Relaxed structures from a DFT study of the Hf adatom on Si-terminated C49 HfSi2(021)

They can include metastable forms and reference structures, such as a clean host or a free molecule. Learned potentials proposed many of the starting structures, and made any amorphous part.

A slab (Hf31Si60), relaxed in r2SCAN with the first 35 atoms held:
91
Lattice="9.1402 -8.1532 0 9.1402 8.1532 0 0 0 24" pbc="T T F"
Si 7.312 -5.188 6.5
Si 10.968 -5.188 6.5
Si 5.484 2.965 6.5
Si 9.14 2.965 6.5
Si 12.796 2.965 6.5
Si 1.828 -0.414 6.848
Si 5.484 -0.414 6.848
Si 9.14 -0.414 6.848
Si 12.796 -0.414 6.848
Si 16.452 -0.414 6.848
Hf 5.484 -3.113 7.535
Hf 9.14 -3.113 7.535
Hf 12.796 -3.113 7.535
Hf 7.312 5.04 7.535
Hf 10.968 5.04 7.535
Hf 9.14 -6.688 7.786
Hf 3.656 1.466 7.786
Hf 7.312 1.466 7.786
Hf 10.968 1.466 7.786
Hf 14.624 1.466 7.786
Si 3.656 -1.234 8.474
Si 7.312 -1.234 8.474
Si 10.968 -1.233 8.474
Si 14.624 -1.233 8.474
Si 9.14 6.92 8.474
Si 7.312 -4.613 8.822
Si 10.968 -4.613 8.822
Si 5.484 3.54 8.822
Si 9.14 3.54 8.822
Si 12.796 3.54 8.822
Si 1.828 1.339 9.758
Si 5.484 1.339 9.758
Si 9.14 1.339 9.758
Si 12.796 1.339 9.758
Si 16.452 1.339 9.758
Si 5.489 -2.046 10.14
Si 9.137 -2.044 10.134
Si 12.796 -2.049 10.137
Si 7.315 6.109 10.134
Si 10.964 6.107 10.14
Hf 5.484 -4.737 10.794
Hf 9.124 -4.729 10.785
Hf 12.796 -4.74 10.78
Hf 7.328 3.424 10.785
Hf 10.968 3.416 10.794
Hf 3.656 -0.151 11.085
Hf 7.321 -0.156 11.099
Hf 10.967 -0.152 11.096
Hf 14.626 -0.152 11.096
Hf 9.131 7.997 11.099
Si 3.656 -2.842 11.742
Si 10.965 -2.848 11.744
Si 14.627 -2.848 11.744
Si 7.324 -2.847 11.759
Si 9.128 5.307 11.759
Si 7.304 -6.211 12.116
Si 10.894 -6.229 12.055
Si 5.558 1.924 12.056
Si 9.148 1.943 12.117
Si 12.796 1.946 12.114
Si 1.814 -0.211 13.115
Si 5.498 -0.211 13.115
Si 9.149 -0.22 13.078
Si 12.796 -0.214 13.072
Si 16.444 -0.22 13.078
Si 12.796 -3.696 13.395
Si 5.49 -3.71 13.474
Si 9.16 -3.732 13.517
Si 7.293 4.421 13.517
Si 10.962 4.443 13.474
Hf 3.656 1.72 13.812
Hf 9.12 -6.433 14.102
Hf 7.333 1.72 14.102
Hf 10.972 1.721 14.104
Hf 14.62 1.721 14.104
Hf 3.656 -1.761 14.301
Hf 7.301 -1.763 14.318
Hf 10.984 -1.783 14.305
Hf 14.609 -1.783 14.305
Hf 9.151 6.39 14.317
Si 11.111 -4.474 15.047
Si 7.311 -4.383 15.001
Si 5.341 3.68 15.046
Si 9.141 3.771 15.001
Si 12.796 3.788 14.985
Si 9.151 -0.009 15.393
Si 12.797 -0.002 15.387
Si 16.442 -0.009 15.393
Si 1.874 0.108 15.482
Si 5.437 0.108 15.482
Hf 3.656 1.927 16.485
